Relaxed structures from a DFT study of CH2C adsorbed on Ir(111) precovered with 7.8 O per nm²

They can include metastable forms and reference structures, such as a clean host or a free molecule. Learned potentials proposed many of the starting structures, and made any amorphous part.

A slab (C2H2Ir96O8), relaxed in rev-vdW-DF2 with the first 64 atoms held:
108
Lattice="10.9144 0 0 -5.4572 9.4522 0 0 0 27.5" pbc="T T F"
Ir 1.364 0.788 6
Ir 4.093 0.788 6
Ir 6.822 0.788 6
Ir 9.55 0.788 6
Ir 0 3.151 6
Ir 2.729 3.151 6
Ir 5.457 3.151 6
Ir 8.186 3.151 6
Ir -1.364 5.514 6
Ir 1.364 5.514 6
Ir 4.093 5.514 6
Ir 6.822 5.514 6
Ir -2.729 7.877 6
Ir 0 7.877 6
Ir 2.729 7.877 6
Ir 5.457 7.877 6
Ir 0 0 8.228
Ir 2.729 0 8.228
Ir 5.457 0 8.228
Ir 8.186 0 8.228
Ir -1.364 2.363 8.228
Ir 1.364 2.363 8.228
Ir 4.093 2.363 8.228
Ir 6.822 2.363 8.228
Ir -2.729 4.726 8.228
Ir 0 4.726 8.228
Ir 2.729 4.726 8.228
Ir 5.457 4.726 8.228
Ir -4.093 7.089 8.228
Ir -1.364 7.089 8.228
Ir 1.364 7.089 8.228
Ir 4.093 7.089 8.228
Ir 0 1.575 10.456
Ir 2.729 1.575 10.456
Ir 5.457 1.575 10.456
Ir 8.186 1.575 10.456
Ir -1.364 3.938 10.456
Ir 1.364 3.938 10.456
Ir 4.093 3.938 10.456
Ir 6.822 3.938 10.456
Ir -2.729 6.301 10.456
Ir 0 6.301 10.456
Ir 2.729 6.301 10.456
Ir 5.457 6.301 10.456
Ir -4.093 8.665 10.456
Ir -1.364 8.665 10.456
Ir 1.364 8.665 10.456
Ir 4.093 8.665 10.456
Ir 1.364 0.788 12.684
Ir 4.093 0.788 12.684
Ir 6.822 0.788 12.684
Ir 9.55 0.788 12.684
Ir 0 3.151 12.684
Ir 2.729 3.151 12.684
Ir 5.457 3.151 12.684
Ir 8.186 3.151 12.684
Ir -1.364 5.514 12.684
Ir 1.364 5.514 12.684
Ir 4.093 5.514 12.684
Ir 6.822 5.514 12.684
Ir -2.729 7.877 12.684
Ir 0 7.877 12.684
Ir 2.729 7.877 12.684
Ir 5.457 7.877 12.684
Ir 0.008 0.003 14.911
Ir 2.732 0 14.864
Ir 5.449 -0.001 14.941
Ir 6.817 2.336 14.898
Ir -1.348 2.357 14.915
Ir 1.379 2.374 14.925
Ir 4.082 2.372 14.922
Ir -0.001 4.73 14.865
Ir 2.73 4.707 14.917
Ir 5.462 4.727 14.86
Ir 8.19 4.714 14.926
Ir -4.09 7.087 14.928
Ir -1.345 7.101 14.921
Ir 1.364 7.078 14.941
Ir 4.073 7.093 14.897
Ir 2.73 9.45 14.855
Ir -0.029 1.538 17.14
Ir 8.184 1.555 17.128
Ir 6.841 3.913 17.099
Ir 5.45 6.316 17.094
Ir 1.34 8.645 17.149
Ir 4.084 8.656 17.133
Ir 2.745 1.617 17.21
Ir 5.507 1.57 17.151
Ir -1.421 3.869 17.181
Ir 1.412 3.919 17.216
Ir 4.089 3.928 17.207
Ir -2.83 6.226 17.155
Ir 0.006 6.324 17.191
Ir 2.753 6.341 17.152
Ir -4.167 8.623 17.184
Ir -1.34 8.644 17.193
C 8.248 0.029 18.426
O 1.329 0.757 18.439
O -0.033 3.108 18.44
O -1.413 5.492 18.417
O -2.76 7.82 18.419
O 4.153 0.783 18.46
O 5.554 3.168 18.46
O 1.399 5.552 18.463
O 4.158 5.582 18.459
C 1.847 8.938 19.322
H 6.59 0.145 19.824
H 2.06 7.988 19.823

A slab (C2H2Ir96O8), relaxed in rev-vdW-DF2 with the first 64 atoms held:
108
Lattice="10.9144 0 0 -5.4572 9.4522 0 0 0 27.5" pbc="T T F"
Ir 1.364 0.788 6
Ir 4.093 0.788 6
Ir 6.822 0.788 6
Ir 9.55 0.788 6
Ir 0 3.151 6
Ir 2.729 3.151 6
Ir 5.457 3.151 6
Ir 8.186 3.151 6
Ir -1.364 5.514 6
Ir 1.364 5.514 6
Ir 4.093 5.514 6
Ir 6.822 5.514 6
Ir -2.729 7.877 6
Ir 0 7.877 6
Ir 2.729 7.877 6
Ir 5.457 7.877 6
Ir 0 0 8.228
Ir 2.729 0 8.228
Ir 5.457 0 8.228
Ir 8.186 0 8.228
Ir -1.364 2.363 8.228
Ir 1.364 2.363 8.228
Ir 4.093 2.363 8.228
Ir 6.822 2.363 8.228
Ir -2.729 4.726 8.228
Ir 0 4.726 8.228
Ir 2.729 4.726 8.228
Ir 5.457 4.726 8.228
Ir -4.093 7.089 8.228
Ir -1.364 7.089 8.228
Ir 1.364 7.089 8.228
Ir 4.093 7.089 8.228
Ir 0 1.575 10.456
Ir 2.729 1.575 10.456
Ir 5.457 1.575 10.456
Ir 8.186 1.575 10.456
Ir -1.364 3.938 10.456
Ir 1.364 3.938 10.456
Ir 4.093 3.938 10.456
Ir 6.822 3.938 10.456
Ir -2.729 6.301 10.456
Ir 0 6.301 10.456
Ir 2.729 6.301 10.456
Ir 5.457 6.301 10.456
Ir -4.093 8.665 10.456
Ir -1.364 8.665 10.456
Ir 1.364 8.665 10.456
Ir 4.093 8.665 10.456
Ir 1.364 0.788 12.684
Ir 4.093 0.788 12.684
Ir 6.822 0.788 12.684
Ir 9.55 0.788 12.684
Ir 0 3.151 12.684
Ir 2.729 3.151 12.684
Ir 5.457 3.151 12.684
Ir 8.186 3.151 12.684
Ir -1.364 5.514 12.684
Ir 1.364 5.514 12.684
Ir 4.093 5.514 12.684
Ir 6.822 5.514 12.684
Ir -2.729 7.877 12.684
Ir 0 7.877 12.684
Ir 2.729 7.877 12.684
Ir 5.457 7.877 12.684
Ir 0.012 0.004 14.898
Ir 5.452 0 14.926
Ir 6.816 2.34 14.895
Ir 1.381 2.371 14.91
Ir 4.095 2.384 14.889
Ir 9.546 2.368 14.894
Ir -0.002 4.729 14.867
Ir 2.727 4.706 14.914
Ir 5.46 4.745 14.903
Ir 8.189 4.713 14.923
Ir -1.345 7.098 14.92
Ir 1.363 7.077 14.942
Ir 4.074 7.088 14.906
Ir 6.825 7.066 14.916
Ir -2.742 9.438 14.901
Ir 2.747 9.445 14.886
Ir 0.023 1.572 17.068
Ir 2.719 1.573 17.124
Ir 5.476 1.57 17.149
Ir 8.179 1.565 17.12
Ir 6.848 3.912 17.112
Ir 2.718 6.312 17.144
Ir -4.143 8.726 17.141
Ir -1.412 3.851 17.215
Ir 1.4 3.869 17.223
Ir 4.076 3.899 17.189
Ir -2.773 6.2 17.157
Ir -0.001 6.312 17.193
Ir 5.499 6.302 17.168
Ir 1.34 8.642 17.15
Ir -1.317 8.677 17.166
Ir 4.084 8.688 17.19
C 8.19 0.075 18.437
O 4.1 5.522 18.431
O -2.735 7.853 18.358
O 4.071 0.815 18.458
O -0.019 3.033 18.477
O 5.542 3.153 18.456
O -1.384 5.485 18.459
O 1.379 5.511 18.461
O 5.46 7.916 18.491
C 1.815 8.941 19.329
H 6.533 0.12 19.833
H 2.064 7.998 19.824

A slab (C2H2Ir96O8), relaxed in rev-vdW-DF2 with the first 64 atoms held:
108
Lattice="10.9144 0 0 -5.4572 9.4522 0 0 0 27.5" pbc="T T F"
Ir 1.364 0.788 6
Ir 4.093 0.788 6
Ir 6.822 0.788 6
Ir 9.55 0.788 6
Ir 0 3.151 6
Ir 2.729 3.151 6
Ir 5.457 3.151 6
Ir 8.186 3.151 6
Ir -1.364 5.514 6
Ir 1.364 5.514 6
Ir 4.093 5.514 6
Ir 6.822 5.514 6
Ir -2.729 7.877 6
Ir 0 7.877 6
Ir 2.729 7.877 6
Ir 5.457 7.877 6
Ir 0 0 8.228
Ir 2.729 0 8.228
Ir 5.457 0 8.228
Ir 8.186 0 8.228
Ir -1.364 2.363 8.228
Ir 1.364 2.363 8.228
Ir 4.093 2.363 8.228
Ir 6.822 2.363 8.228
Ir -2.729 4.726 8.228
Ir 0 4.726 8.228
Ir 2.729 4.726 8.228
Ir 5.457 4.726 8.228
Ir -4.093 7.089 8.228
Ir -1.364 7.089 8.228
Ir 1.364 7.089 8.228
Ir 4.093 7.089 8.228
Ir 0 1.575 10.456
Ir 2.729 1.575 10.456
Ir 5.457 1.575 10.456
Ir 8.186 1.575 10.456
Ir -1.364 3.938 10.456
Ir 1.364 3.938 10.456
Ir 4.093 3.938 10.456
Ir 6.822 3.938 10.456
Ir -2.729 6.301 10.456
Ir 0 6.301 10.456
Ir 2.729 6.301 10.456
Ir 5.457 6.301 10.456
Ir -4.093 8.665 10.456
Ir -1.364 8.665 10.456
Ir 1.364 8.665 10.456
Ir 4.093 8.665 10.456
Ir 1.364 0.788 12.684
Ir 4.093 0.788 12.684
Ir 6.822 0.788 12.684
Ir 9.55 0.788 12.684
Ir 0 3.151 12.684
Ir 2.729 3.151 12.684
Ir 5.457 3.151 12.684
Ir 8.186 3.151 12.684
Ir -1.364 5.514 12.684
Ir 1.364 5.514 12.684
Ir 4.093 5.514 12.684
Ir 6.822 5.514 12.684
Ir -2.729 7.877 12.684
Ir 0 7.877 12.684
Ir 2.729 7.877 12.684
Ir 5.457 7.877 12.684
Ir 5.466 0.005 14.899
Ir 10.906 0.009 14.916
Ir 1.366 2.359 14.933
Ir 4.101 2.362 14.857
Ir 6.829 2.366 14.917
Ir 9.551 2.36 14.861
Ir -2.711 4.717 14.899
Ir -0.01 4.731 14.923
Ir 2.724 4.716 14.924
Ir 5.475 4.723 14.92
Ir -4.088 7.092 14.859
Ir -1.367 7.067 14.914
Ir 1.364 7.088 14.865
Ir 4.097 7.076 14.94
Ir -2.727 9.446 14.921
Ir 2.724 9.442 14.948
Ir 2.713 1.519 17.139
Ir 5.445 1.563 17.133
Ir 1.399 3.918 17.144
Ir 4.093 3.912 17.131
Ir -2.713 6.304 17.132
Ir -1.411 8.644 17.088
Ir -4.019 8.66 17.118
Ir 0.036 1.567 17.177
Ir 8.103 1.572 17.195
Ir 6.798 3.916 17.162
Ir -1.359 3.966 17.201
Ir 2.749 6.234 17.185
Ir 5.46 6.232 17.179
Ir -0.076 6.292 17.21
Ir 1.292 8.708 17.203
Ir 4.102 8.652 17.185
O 9.547 0.799 18.419
C 4.152 2.379 18.426
O 1.366 5.479 18.45
O 2.697 7.837 18.417
O 5.565 7.879 18.412
O 0.07 3.132 18.457
O 8.148 3.149 18.467
O 6.873 5.522 18.455
O -0.113 7.93 18.483
C 3.213 1.826 19.318
H 3.441 0.882 19.823
H 2.485 2.475 19.815
